Relaxed surfaces of Ba8Pb2Sb3Sn3O24 (Pm-3m)

Miller indices refer to the conventional cell with roughly a = 8.4 Å. A slab's termination, or an adsorbate's site, needn't be the most stable one. Unless it was free, the lattice is the bulk crystal's, which may come from another functional.

A (110) slab (16 Ba, 48 O, 4 Pb, 6 Sb and 6 Sn atoms), relaxed in r2SCAN with the first 32 atoms held:
80
Lattice="8.4371 0 0 0 11.9319 0 0 0 27.7319" pbc="T T F"
Pb 0 0 12.341
O 2.298 0 12.341
Sb 4.219 0 12.341
O 6.139 0 12.341
Ba 2.118 2.995 12.341
Ba 6.319 2.995 12.341
Sn 0 5.966 12.341
O 1.978 5.966 12.341
Pb 4.219 5.966 12.341
O 6.459 5.966 12.341
Ba 2.118 8.937 12.341
Ba 6.319 8.937 12.341
O 4.219 1.458 13.799
O 4.219 10.474 13.799
O 0 4.441 13.866
O 4.219 4.381 13.925
O 0 7.491 13.866
O 4.219 7.55 13.925
O 0 1.625 13.966
O 0 10.307 13.966
Ba 2.118 0 15.336
Ba 6.319 0 15.336
Sb 0 2.983 15.324
O 2.062 2.983 15.324
Sn 4.219 2.983 15.324
O 6.375 2.983 15.324
Ba 2.118 5.966 15.312
Ba 6.319 5.966 15.312
Sb 0 8.949 15.324
O 2.062 8.949 15.324
Sn 4.219 8.949 15.324
O 6.375 8.949 15.324
O 4.219 1.512 8.101
O 4.219 10.309 8.069
O 0 4.395 8.183
O 0 7.365 8.203
O 0 1.316 8.251
Ba 2.194 0.024 8.793
Ba 6.244 0.024 8.793
Sb 0 2.887 9.321
Ba 1.92 5.799 9.262
Ba 6.517 5.799 9.262
Sn 4.219 2.803 9.519
Sb 0 8.743 9.463
O 2.072 8.785 9.546
O 6.365 8.785 9.546
Sn 4.219 9.069 9.518
O 2.118 3.03 9.565
O 6.319 3.03 9.565
O 0 10.561 10.004
O 4.219 4.516 10.66
O 4.219 7.448 10.729
O 0 4.689 10.818
O 0 1.953 11.033
O 4.219 10.401 11.046
O 4.219 1.509 11.06
O 0 7.71 11.124
O 0 10.527 16.551
O 4.219 4.497 16.667
O 4.219 7.393 16.659
O 0 1.662 16.772
O 0 4.42 16.758
O 0 7.619 16.802
O 4.219 1.586 16.851
O 4.219 10.343 16.853
O 2.26 5.944 17.997
O 6.177 5.944 17.997
Ba 2.2 3.047 18.115
Ba 6.237 3.047 18.115
Sb 4.219 5.927 18.291
Ba 2.191 8.774 18.3
Ba 6.246 8.774 18.3
Sn 0 11.548 18.305
O 1.859 0.263 18.37
O 6.578 0.263 18.37
Pb 0 5.966 18.393
Pb 4.219 11.909 18.453
O 4.219 4.299 19.328
O 0 9.869 19.319
O 4.219 7.505 19.396

A (100) slab (16 Ba, 48 O, 4 Pb, 6 Sb and 6 Sn atoms), relaxed in r2SCAN with the first 44 atoms held:
80
Lattice="8.4371 0 0 0 8.4371 0 0 0 32.7304" pbc="T T F"
O 4.219 0 12.214
Ba 2.118 2.118 12.158
Ba 6.319 2.118 12.158
O 0 4.219 12.214
Ba 2.118 6.319 12.158
Ba 6.319 6.319 12.158
O 4.219 4.219 12.298
Pb 0 0 14.275
O 2.298 0 14.275
Sb 4.219 0 14.275
O 6.139 0 14.275
O 4.219 2.062 14.275
O 0 2.298 14.275
Sb 0 4.219 14.275
O 2.062 4.219 14.275
Sn 4.219 4.219 14.275
O 6.375 4.219 14.275
O 0 6.139 14.275
O 4.219 6.375 14.275
O 4.219 0 16.337
O 0 4.219 16.337
O 4.219 4.219 16.253
Ba 2.118 2.118 16.393
Ba 6.319 2.118 16.393
Ba 2.118 6.319 16.393
Ba 6.319 6.319 16.393
O 0 0 16.574
Sb 0 0 18.494
O 2.062 0 18.494
Sn 4.219 0 18.494
O 6.375 0 18.494
O 4.219 1.978 18.494
O 0 2.062 18.494
Sn 0 4.219 18.494
O 1.978 4.219 18.494
Pb 4.219 4.219 18.494
O 6.459 4.219 18.494
O 0 6.375 18.494
O 4.219 6.459 18.494
O 0 0 20.414
Ba 2.118 2.118 20.595
Ba 6.319 2.118 20.595
Ba 2.118 6.319 20.595
Ba 6.319 6.319 20.595
Ba 6.887 2.141 8.143
O 0 4.219 8.129
Ba 1.55 6.296 8.143
O 0 0 8.212
O 4.428 1.868 9.66
O 4.009 6.569 9.66
Pb 4.219 4.219 9.798
Sb 0 0 10.135
Sn 0 4.219 10.122
Sn 4.219 0 10.155
O 2.05 0 10.289
O 6.388 0 10.289
O 8.368 2.022 10.282
O 6.44 4.103 10.33
O 1.997 4.334 10.33
O 0.07 6.416 10.282
O 0 0 12.123
O 4.219 0 20.565
O 0 4.219 20.663
O 4.219 4.219 20.666
O 2.262 0.102 22.453
O 4.166 2.079 22.498
O 2.03 4.181 22.541
O 6.407 4.256 22.541
O 4.271 6.358 22.498
O 6.175 8.335 22.453
Sb 4.219 0 22.585
Sb 0 4.219 22.625
Sn 4.219 4.219 22.654
Pb 0 0 22.977
O 0.116 2.422 23.267
O 8.321 6.015 23.267
O 4.219 0 24.53
Ba 2.69 2.137 24.637
O 4.219 4.219 24.619
Ba 5.747 6.301 24.637

A (210) slab (24 Ba, 72 O, 6 Pb, 9 Sb and 9 Sn atoms), relaxed in r2SCAN with the first 48 atoms held:
120
Lattice="8.4371 0 0 0 18.866 0 0 0 27.1447" pbc="T T F"
O 4.219 11.437 11.636
O 4.219 1.929 11.673
Ba 2.118 6.614 11.698
Ba 6.319 6.614 11.698
O 0 11.362 11.673
Ba 2.118 16.04 11.683
Ba 6.319 16.04 11.683
O 0 1.717 11.779
O 0 14.065 12.469
Sb 0 0 12.638
O 2.062 0 12.638
Sn 4.219 0 12.638
O 6.375 0 12.638
O 4.219 4.695 12.595
Sn 0 9.433 12.638
O 1.978 9.433 12.638
Pb 4.219 9.433 12.638
O 6.459 9.433 12.638
O 4.219 14.171 12.68
O 0 4.801 12.807
O 0 17.149 13.497
Ba 2.118 2.826 13.592
Ba 6.319 2.826 13.592
O 4.219 7.429 13.64
O 0 7.504 13.602
Ba 2.118 12.252 13.577
Ba 6.319 12.252 13.577
O 4.219 16.937 13.602
O 4.219 0.884 14.407
O 0 0.922 14.482
Sb 0 5.66 14.524
O 2.062 5.66 14.524
Sn 4.219 5.66 14.524
O 6.375 5.66 14.524
Pb 0 15.093 14.524
O 2.298 15.093 14.524
Sb 4.219 15.093 14.524
O 6.139 15.093 14.524
O 0 10.398 14.567
O 4.219 10.435 14.642
O 0 3.816 15.446
O 4.219 3.891 15.409
O 4.219 13.249 15.446
Ba 2.118 8.494 15.456
Ba 6.319 8.494 15.456
Ba 2.118 17.934 15.471
Ba 6.319 17.934 15.471
O 0 13.037 15.552
O 0.06 0.03 8.311
Ba 2.08 4.588 8.263
O 8.417 9.391 8.294
Ba 2.072 14.03 8.252
O 1.84 7.241 8.691
O 1.879 16.59 8.706
Pb 4.292 16.949 8.783
Sn 4.357 7.393 8.898
O 0.228 2.872 9.003
O 0.114 12.332 9.032
O 3.999 12.26 8.977
Sn 8.431 17.072 9.038
O 3.994 2.894 9.076
O 6.46 7.559 9.117
Sb 8.418 7.682 9.096
O 6.472 17.052 9.198
Ba 6.385 10.72 9.494
Ba 6.522 1.055 9.578
Ba 2.031 0.94 9.795
Ba 2.056 10.513 9.804
O 0.023 5.81 9.912
O 0.029 15.065 9.926
O 4.09 15.106 9.947
O 4.139 5.607 9.952
O 4.122 8.507 10.638
Sn 4.249 13.247 10.714
Sb 8.397 13.231 10.722
Sb 4.213 3.737 10.802
Pb 8.37 3.824 10.78
O 2.032 13.243 10.835
O 4.125 18.034 10.791
O 2.18 3.89 10.947
O 0.132 8.368 10.908
O 6.371 13.16 10.852
O 0.127 17.893 10.941
O 6.211 3.752 10.962
O 6.379 1.77 16.226
O 2.033 1.945 16.186
O 4.302 16.067 16.231
O 8.369 6.515 16.323
O 4.423 6.703 16.264
O 6.358 11.209 16.316
O 2.04 11.31 16.31
Pb 4.164 1.824 16.392
Sn 0.01 1.912 16.38
Sb 0.003 11.283 16.428
Sn 4.146 11.288 16.439
O 8.282 15.95 16.758
O 8.337 9.438 17.194
O 8.397 18.807 17.223
Ba 6.267 4.613 17.335
O 4.227 9.331 17.281
O 4.24 18.728 17.266
Ba 6.212 14.08 17.398
Ba 2.255 4.434 17.616
Ba 2.262 13.905 17.663
O 2.295 7.462 17.99
O 2.131 16.915 18.021
O 8.204 2.836 18.134
Sb 4.222 7.445 18.057
Sn 4.214 16.864 18.117
O 4.427 2.813 18.181
O 8.233 12.147 18.16
O 4.383 12.177 18.161
Pb 0.081 7.588 18.349
Sb 0.118 17.144 18.287
O 6.206 17.303 18.4
O 6.057 7.882 18.504
Ba 6.303 1.07 18.891
O 4.257 5.729 18.869
Ba 6.235 10.533 18.921
O 4.219 15.096 18.909

A (111) slab (24 Ba, 72 O, 6 Pb, 9 Sb and 9 Sn atoms), relaxed in r2SCAN with the first 76 atoms held:
120
Lattice="11.9319 0 0 5.966 10.3334 0 0 0 32.6973" pbc="T T F"
O 1.625 0.938 12.586
O 10.307 0.938 12.586
O 5.966 8.457 12.586
O 4.441 0.881 12.668
O 7.491 0.881 12.668
O 2.983 3.406 12.668
Ba 5.966 3.444 12.71
O 8.949 3.406 12.668
Ba 11.932 3.458 12.69
O 4.508 6.047 12.668
O 7.424 6.047 12.668
Ba 8.961 8.604 12.69
Ba 14.903 8.604 12.69
O 10.347 5.974 12.771
O 13.516 5.974 12.771
O 11.932 8.718 12.771
Pb 0 0 13.913
Sn 5.966 0 13.913
Sn 2.983 5.167 13.913
Sn 8.949 5.167 13.913
O 5.966 1.615 15.055
Ba 2.995 1.729 15.136
Ba 8.937 1.729 15.136
O 4.381 4.359 15.055
O 7.55 4.359 15.055
Ba 5.966 6.875 15.136
Ba 11.932 6.889 15.116
O 11.932 1.877 15.24
O 10.474 4.286 15.158
O 13.39 4.286 15.158
O 8.949 6.928 15.158
O 14.915 6.928 15.158
O 7.591 9.395 15.24
O 16.273 9.395 15.24
O 10.407 9.453 15.158
O 13.457 9.453 15.158
Pb 5.966 3.444 16.349
Sb 11.932 3.444 16.349
Sb 8.949 8.611 16.349
Sb 14.915 8.611 16.349
O 10.474 2.603 17.539
O 13.39 2.603 17.539
O 11.932 5.012 17.457
O 7.491 7.769 17.539
O 10.307 7.827 17.457
O 13.557 7.827 17.457
O 16.373 7.769 17.539
O 8.949 10.294 17.539
O 14.915 10.294 17.539
Ba 0 0 17.581
Ba 5.966 0.014 17.562
O 4.381 2.53 17.642
O 7.55 2.53 17.642
Ba 2.995 5.16 17.562
Ba 8.937 5.16 17.562
O 5.966 5.274 17.642
Sn 2.983 1.722 18.784
Sn 8.949 1.722 18.784
Sn 5.966 6.889 18.784
Pb 11.932 6.889 18.784
O 1.584 0.915 19.926
O 10.347 0.915 19.926
O 5.966 8.504 19.926
O 4.508 0.842 20.03
O 7.424 0.842 20.03
Ba 5.966 3.444 19.987
Ba 11.932 3.431 20.007
O 2.983 3.483 20.03
O 8.949 3.483 20.03
O 4.441 6.008 20.03
O 7.491 6.008 20.03
Ba 8.937 8.618 20.007
Ba 14.927 8.618 20.007
O 10.307 5.951 20.111
O 13.557 5.951 20.111
O 11.932 8.766 20.111
O 11.932 1.529 8.168
Pb 5.966 3.436 9.029
Sn 11.932 3.055 9.269
O 11.932 4.975 9.714
Ba 5.966 9.882 9.978
O 3.184 0.081 10.396
O 8.748 0.081 10.396
O 4.479 2.638 10.42
O 7.453 2.638 10.42
Ba 3.131 5.146 10.448
O 5.966 5.083 10.432
Ba 8.8 5.146 10.448
O 4.465 7.534 10.386
O 7.467 7.534 10.386
Ba 5.966 0.161 10.471
O 1.62 2.78 10.451
O 10.312 2.78 10.451
Sb 2.999 1.685 11.432
Sb 8.933 1.685 11.432
Pb 11.932 6.799 11.424
Sb 5.966 6.866 11.425
Sb 5.966 0.013 21.246
Sb 2.984 5.128 21.272
Sb 8.948 5.128 21.272
Pb 5.966 10.206 21.554
O 5.966 1.646 22.231
O 4.463 4.343 22.208
O 7.469 4.343 22.208
O 8.761 6.904 22.185
O 15.103 6.904 22.185
O 10.312 4.227 22.318
O 13.551 4.227 22.318
O 10.393 9.604 22.262
O 13.471 9.604 22.262
Ba 3.33 1.94 22.414
Ba 8.602 1.94 22.414
Ba 5.966 6.473 22.424
O 7.687 9.442 22.983
O 16.177 9.442 22.983
Sn 9.279 8.398 23.426
Sn 14.585 8.398 23.426
Ba 11.932 5.771 23.817
O 10.242 7.489 24.761
O 13.622 7.489 24.761

A (310) slab (32 Ba, 96 O, 8 Pb, 12 Sb and 12 Sn atoms), relaxed in r2SCAN with the first 66 atoms held:
160
Lattice="8.4371 0 0 0 26.6806 0 0 0 27.6118" pbc="T T F"
O 4.219 8.716 11.708
O 0 15.326 11.678
O 0 21.966 11.738
O 4.219 2.016 11.768
O 0 8.492 11.783
O 4.219 21.887 11.764
Sb 0 6.67 12.39
O 2.062 6.67 12.39
Sn 4.219 6.67 12.39
O 6.375 6.67 12.39
Ba 2.118 13.351 12.395
Ba 6.319 13.351 12.395
Sb 0 20.01 12.39
O 2.062 20.01 12.39
Sn 4.219 20.01 12.39
O 6.375 20.01 12.39
Ba 2.118 26.67 12.384
Ba 6.319 26.67 12.384
O 0 4.848 12.997
O 4.219 11.324 13.012
O 0 18.055 13.042
O 4.219 18.134 13.015
O 4.219 4.624 13.072
O 0 24.695 13.102
O 0 11.399 13.236
O 4.219 24.721 13.181
Pb 0 2.668 13.724
O 2.298 2.668 13.724
Sb 4.219 2.668 13.724
O 6.139 2.668 13.724
Ba 2.118 9.333 13.734
Ba 6.319 9.333 13.734
Sn 0 16.008 13.724
O 1.978 16.008 13.724
Pb 4.219 16.008 13.724
O 6.459 16.008 13.724
Ba 2.118 22.684 13.713
Ba 6.319 22.684 13.713
O 0 20.618 14.211
O 0 7.322 14.346
O 4.219 7.296 14.266
O 4.219 0.712 14.376
O 4.219 13.883 14.432
O 0 13.962 14.406
O 4.219 20.693 14.436
O 0 0.488 14.451
Ba 2.118 5.347 15.063
Ba 6.319 5.347 15.063
Sb 0 12.006 15.058
O 2.062 12.006 15.058
Sn 4.219 12.006 15.058
O 6.375 12.006 15.058
Ba 2.118 18.666 15.052
Ba 6.319 18.666 15.052
Sb 0 25.347 15.058
O 2.062 25.347 15.058
Sn 4.219 25.347 15.058
O 6.375 25.347 15.058
O 4.219 3.32 15.68
O 0 10.05 15.71
O 4.219 10.13 15.683
O 4.219 23.3 15.74
O 0 23.525 15.665
O 0 16.69 15.77
O 4.219 16.717 15.85
O 0 3.395 15.904
O 0 0.229 8.057
Ba 1.933 25.314 8.647
Ba 6.504 25.314 8.647
O 4.219 23.177 9.098
O 4.219 3.189 9.173
O 0 16.588 9.239
O 0 23.352 9.184
O 0 3.125 9.29
O 4.219 9.803 9.321
Sb 0 1.274 9.686
Sn 4.219 14.463 9.727
O 2.106 1.054 9.827
O 6.331 1.054 9.827
O 2.005 14.714 9.795
O 6.433 14.714 9.795
Sb 0 14.774 9.831
Sn 4.219 1.4 9.857
Ba 2.147 21.341 9.916
Ba 6.29 21.341 9.916
Ba 2.25 8.062 9.989
Ba 6.187 8.062 9.989
O 4.219 26.037 10.125
O 4.219 19.453 10.424
O 0 6.106 10.496
O 4.219 6.219 10.451
O 0 12.939 10.523
O 0 19.483 10.53
O 0 25.913 10.526
Ba 2.077 4.103 10.641
Ba 6.361 4.103 10.641
Pb 0 10.767 10.56
O 4.219 12.668 10.645
Ba 2.036 17.382 10.928
Ba 6.401 17.382 10.928
Sb 4.219 10.694 11.029
Pb 4.219 23.982 11.034
Sn 0 23.967 11.12
O 2.07 23.967 11.177
O 6.367 23.967 11.177
O 2.25 10.615 11.263
O 6.187 10.615 11.263
O 0 1.664 11.634
O 4.219 15.502 11.553
O 2.277 21.339 16.213
O 6.16 21.339 16.213
Ba 2.116 1.358 16.312
Ba 6.321 1.358 16.312
O 2.057 7.908 16.312
O 6.38 7.908 16.312
Sn 0 8.04 16.303
Pb 4.219 8.017 16.357
Ba 2.103 14.672 16.377
Ba 6.335 14.672 16.377
Sb 4.219 21.257 16.448
Pb 0 21.249 16.649
O 0 5.959 16.922
O 4.219 12.776 16.936
O 0 12.58 16.988
O 4.219 19.266 16.978
O 0 26.013 16.954
O 0 19.092 17.097
O 4.219 25.886 17.06
O 4.219 5.879 17.373
Ba 2.267 23.909 17.539
Ba 6.17 23.909 17.539
Sn 4.219 3.887 17.594
Sb 0 17.264 17.605
O 2.114 4.075 17.663
O 6.323 4.075 17.663
O 2.052 17.288 17.671
Sn 4.219 17.333 17.706
O 6.386 17.288 17.671
Sb 0 4.022 17.773
Ba 2.214 10.689 17.754
Ba 6.223 10.689 17.754
O 4.219 22.217 18.13
O 0 2.025 18.233
O 4.219 1.999 18.18
O 0 8.534 18.277
O 4.219 8.622 18.336
O 4.219 15.35 18.328
O 0 15.47 18.278
Sn 0 0.124 18.82
Ba 1.954 6.699 18.783
Ba 6.484 6.699 18.783
O 2.284 13.41 18.819
Sb 4.219 13.352 18.816
O 6.153 13.41 18.819
Pb 4.219 0.099 19.24
O 1.803 26.22 19.199
O 6.635 26.22 19.199
Pb 0 13.537 19.256
O 0 4.95 19.435
O 4.219 11.544 19.426
